Relaxed surfaces of PdIr2 (Immm)

Miller indices refer to the conventional cell with roughly a = 2.7 Å, b = 3.9 Å, c = 8.2 Å. A slab's termination, or an adsorbate's site, needn't be the most stable one. Unless it was free, the lattice is the bulk crystal's, which may come from another functional.

A (110) slab (14 Ir and 7 Pd atoms), relaxed in r2SCAN:
21
Lattice="4.7213 0 0 -2.3606 4.0803 0 0 0 27.7308" pbc="T T F"
Pd 0.002 0 7.043
Ir 2.328 1.38 7.255
Ir -0.033 2.701 7.255
Pd 3.163 0 9.432
Ir 0.77 1.366 9.394
Ir 3.13 2.715 9.394
Pd 1.527 0 11.631
Ir 3.895 1.405 11.623
Ir 1.534 2.676 11.623
Pd 4.639 0 13.865
Ir 2.279 1.391 13.865
Ir -0.082 2.69 13.865
Pd 3.03 0 16.099
Ir 0.662 1.405 16.108
Ir 3.023 2.676 16.108
Pd 1.394 0 18.299
Ir 3.787 1.366 18.337
Ir 1.427 2.715 18.337
Ir 2.229 1.38 20.475
Ir -0.131 2.701 20.475
Pd 4.555 0 20.688

A (001) slab (16 Ir and 8 Pd atoms), relaxed in r2SCAN:
24
Lattice="2.7494 0 0 0 7.6762 0 0 0 30.6412" pbc="T T F"
Pd 0 0 7.194
Ir 1.375 1.896 8.603
Ir 1.375 5.781 8.603
Ir 0 3.838 9.619
Ir 0 0 9.833
Pd 1.375 1.952 11.271
Pd 1.375 5.725 11.271
Ir 0 0 12.621
Ir 0 3.838 12.659
Ir 1.375 1.915 13.925
Ir 1.375 5.761 13.925
Pd 0 0 15.314
Pd 0 3.838 15.327
Ir 1.375 1.923 16.716
Ir 1.375 5.753 16.716
Ir 0 0 17.983
Ir 0 3.838 18.02
Pd 1.375 1.887 19.37
Pd 1.375 5.79 19.37
Ir 0 3.838 20.808
Ir 0 0 21.022
Ir 1.375 1.942 22.038
Ir 1.375 5.734 22.038
Pd 0 3.838 23.447

A (013) slab (14 Ir and 7 Pd atoms), relaxed in r2SCAN:
21
Lattice="2.7494 0 0 1.3747 7.0565 0 0 0 27.6899" pbc="T T F"
Pd 2.749 3.17 7.091
Ir 1.374 0.732 7.272
Ir 1.374 5.574 7.28
Ir 2.749 1.636 9.339
Ir 1.373 3.899 9.382
Pd 2.749 6.291 9.494
Pd 1.374 2.336 11.612
Ir 2.749 4.69 11.588
Ir 1.375 7.029 11.675
Ir 1.375 0.791 13.829
Pd 1.375 5.469 13.845
Ir 2.749 3.091 13.861
Ir 1.375 3.91 16.015
Pd 2.75 1.546 16.078
Ir 2.75 6.248 16.102
Pd 2.75 4.647 18.196
Ir 1.376 7.039 18.308
Ir 1.375 2.246 18.351
Ir 2.75 3.149 20.418
Ir 1.375 5.364 20.409
Pd 1.375 0.712 20.599

A (015) slab (40 Ir and 20 Pd atoms), relaxed in r2SCAN:
60
Lattice="2.7494 0 0 0 20.8537 0 0 0 29.3396" pbc="T T F"
Pd 0 20.821 7.192
Ir 0 8.006 7.756
Ir 1.375 18.519 7.786
Ir 0 16.368 8.246
Ir 1.375 5.896 8.281
Pd 0 3.544 8.569
Pd 1.375 14.005 8.553
Ir 1.375 1.234 9.207
Ir 0 11.696 9.209
Ir 1.375 9.52 9.352
Ir 0 19.842 9.633
Pd 0 7.153 10.273
Pd 1.375 17.512 10.262
Ir 1.375 4.741 10.667
Ir 0 15.157 10.652
Ir 0 2.494 11.096
Ir 1.375 12.909 11.081
Pd 1.375 0.181 11.692
Pd 0 10.555 11.654
Ir 0 18.725 12.205
Ir 1.375 8.283 12.262
Ir 0 5.99 12.635
Ir 1.375 16.397 12.637
Pd 0 14.101 13.15
Pd 1.375 3.692 13.161
Ir 0 1.398 13.7
Ir 1.375 11.82 13.693
Ir 1.375 19.98 14.146
Ir 0 9.56 14.154
Pd 0 17.664 14.646
Pd 1.375 7.229 14.693
Ir 0 4.913 15.194
Ir 1.375 15.333 15.185
Ir 1.375 2.642 15.639
Ir 0 13.073 15.646
Pd 0 0.348 16.178
Pd 1.375 10.793 16.19
Ir 0 8.496 16.703
Ir 1.375 18.904 16.705
Ir 1.375 6.168 17.135
Ir 0 16.61 17.078
Pd 0 3.859 17.648
Pd 1.375 14.338 17.685
Ir 1.375 1.546 18.243
Ir 0 11.985 18.258
Ir 1.375 9.736 18.688
Ir 0 20.153 18.673
Pd 0 7.382 19.077
Pd 1.375 17.741 19.066
Ir 1.375 5.051 19.707
Ir 0 15.374 19.987
Ir 0 2.806 20.133
Ir 1.375 13.197 20.13
Pd 1.375 0.496 20.77
Pd 0 10.888 20.787
Ir 1.375 8.526 21.093
Ir 0 18.998 21.059
Ir 0 6.374 21.553
Ir 1.375 16.888 21.583
Pd 1.375 4.072 22.147

A (110) slab (8 Ir and 4 Pd atoms), relaxed in r2SCAN:
12
Lattice="4.7213 0 0 -2.3606 4.0803 0 0 0 21.0254" pbc="T T F"
Pd 0.027 0 7.059
Ir 2.346 1.388 7.257
Ir -0.015 2.692 7.257
Pd 3.16 0 9.428
Ir 0.766 1.376 9.406
Ir 3.127 2.704 9.406
Pd 1.479 0 11.597
Ir 3.873 1.376 11.619
Ir 1.512 2.704 11.619
Ir 2.294 1.388 13.769
Ir -0.067 2.692 13.769
Pd 4.613 0 13.966

A (110) slab with H added as an adsorbate (1 H, 24 Ir and 12 Pd atoms), relaxed in r2SCAN with the first 18 atoms held:
37
Lattice="0 8.1606 0 -7.0819 4.0803 0 0 0 21.0254" pbc="T T F"
Pd -7.055 4.08 5.809
Pd -2.334 4.08 5.809
Pd -4.695 8.161 5.809
Ir -2.376 1.388 6.007
Ir -0.015 2.692 6.007
Ir -4.736 5.469 6.007
Ir -0.015 5.469 6.007
Ir -2.376 6.772 6.007
Ir -4.736 10.853 6.007
Ir -1.594 2.704 8.156
Pd -3.922 4.08 8.178
Ir -6.316 5.456 8.156
Ir -1.594 5.456 8.156
Ir -3.955 6.785 8.156
Pd -6.283 8.161 8.178
Pd -1.561 8.161 8.178
Ir -3.955 9.536 8.156
Ir -6.316 10.865 8.156
Pd -5.607 4.083 10.346
Pd -3.241 8.165 10.349
Ir -0.847 1.384 10.369
Ir -3.202 2.705 10.374
Pd -0.88 4.075 10.366
Ir -3.223 5.46 10.377
Ir -5.574 6.784 10.375
Ir -0.849 6.781 10.377
Ir -5.57 9.531 10.37
Ir -4.776 5.464 12.522
Ir -0.071 5.48 12.522
Ir -2.43 6.785 12.524
Ir -2.452 9.547 12.521
Ir -4.797 10.866 12.519
Ir -0.079 2.736 12.592
Pd -2.477 4.088 12.723
Pd -4.821 8.17 12.729
Pd -0.115 8.18 12.706
H -7.078 6.8 14.173

A (110) slab with H added as an adsorbate (1 H, 24 Ir and 12 Pd atoms), relaxed in r2SCAN with the first 18 atoms held:
37
Lattice="0 8.1606 0 -7.0819 4.0803 0 0 0 21.0254" pbc="T T F"
Pd -7.055 4.08 5.809
Pd -2.334 4.08 5.809
Pd -4.695 8.161 5.809
Ir -2.376 1.388 6.007
Ir -0.015 2.692 6.007
Ir -4.736 5.469 6.007
Ir -0.015 5.469 6.007
Ir -2.376 6.772 6.007
Ir -4.736 10.853 6.007
Ir -1.594 2.704 8.156
Pd -3.922 4.08 8.178
Ir -6.316 5.456 8.156
Ir -1.594 5.456 8.156
Ir -3.955 6.785 8.156
Pd -6.283 8.161 8.178
Pd -1.561 8.161 8.178
Ir -3.955 9.536 8.156
Ir -6.316 10.865 8.156
Pd -5.602 4.084 10.345
Ir -0.847 1.382 10.379
Ir -3.208 2.704 10.374
Pd -0.881 4.078 10.356
Ir -3.207 5.457 10.375
Ir -5.571 6.786 10.363
Ir -0.848 6.785 10.369
Pd -3.237 8.168 10.351
Ir -5.566 9.539 10.366
Ir -0.033 2.704 12.55
Ir -4.787 5.468 12.522
Ir -0.064 5.475 12.523
Ir -2.424 6.782 12.524
Ir -4.81 10.865 12.52
Ir -2.445 9.507 12.554
Pd -2.48 4.106 12.743
Pd -4.824 8.171 12.699
Pd -0.092 8.152 12.723
H -1.545 2.428 13.603

A (110) slab with O added as an adsorbate (24 Ir, 1 O and 12 Pd atoms), relaxed in r2SCAN with the first 18 atoms held:
37
Lattice="0 8.1606 0 -7.0819 4.0803 0 0 0 21.0254" pbc="T T F"
Pd -7.055 4.08 5.809
Pd -2.334 4.08 5.809
Pd -4.695 8.161 5.809
Ir -2.376 1.388 6.007
Ir -0.015 2.692 6.007
Ir -4.736 5.469 6.007
Ir -0.015 5.469 6.007
Ir -2.376 6.772 6.007
Ir -4.736 10.853 6.007
Ir -1.594 2.704 8.156
Pd -3.922 4.08 8.178
Ir -6.316 5.456 8.156
Ir -1.594 5.456 8.156
Ir -3.955 6.785 8.156
Pd -6.283 8.161 8.178
Pd -1.561 8.161 8.178
Ir -3.955 9.536 8.156
Ir -6.316 10.865 8.156
Pd -5.611 4.08 10.334
Pd -3.226 8.161 10.325
Ir -0.843 1.398 10.386
Ir -3.202 2.711 10.378
Pd -0.865 4.08 10.377
Ir -3.202 5.45 10.378
Ir -5.563 6.791 10.364
Ir -0.843 6.763 10.386
Ir -5.563 9.53 10.364
Ir -4.798 5.448 12.516
Ir -2.46 6.796 12.516
Ir -2.461 9.525 12.516
Ir -4.798 10.873 12.516
Ir -0.021 2.638 12.608
Ir -0.021 5.522 12.608
Pd -4.79 8.161 12.7
Pd -0.124 8.161 12.709
Pd -2.521 4.08 12.796
O -0.54 4.08 13.822

A (110) slab with O added as an adsorbate (24 Ir, 1 O and 12 Pd atoms), relaxed in r2SCAN with the first 18 atoms held:
37
Lattice="0 8.1606 0 -7.0819 4.0803 0 0 0 21.0254" pbc="T T F"
Pd -7.055 4.08 5.809
Pd -2.334 4.08 5.809
Pd -4.695 8.161 5.809
Ir -2.376 1.388 6.007
Ir -0.015 2.692 6.007
Ir -4.736 5.469 6.007
Ir -0.015 5.469 6.007
Ir -2.376 6.772 6.007
Ir -4.736 10.853 6.007
Ir -1.594 2.704 8.156
Pd -3.922 4.08 8.178
Ir -6.316 5.456 8.156
Ir -1.594 5.456 8.156
Ir -3.955 6.785 8.156
Pd -6.283 8.161 8.178
Pd -1.561 8.161 8.178
Ir -3.955 9.536 8.156
Ir -6.316 10.865 8.156
Pd -3.224 8.161 10.335
Ir -0.83 1.388 10.367
Ir -3.202 2.707 10.384
Pd -5.58 4.08 10.36
Pd -0.871 4.08 10.358
Ir -3.202 5.454 10.384
Ir -5.546 6.772 10.368
Ir -0.83 6.772 10.367
Ir -5.546 9.549 10.368
Ir -0.022 2.696 12.526
Ir -0.022 5.464 12.526
Ir -2.374 6.815 12.519
Ir -2.374 9.506 12.519
Ir -4.792 5.495 12.617
Ir -4.792 10.827 12.617
Pd -4.787 8.161 12.68
Pd -0.095 8.161 12.702
Pd -2.333 4.08 12.792
O -4.226 4.08 13.864
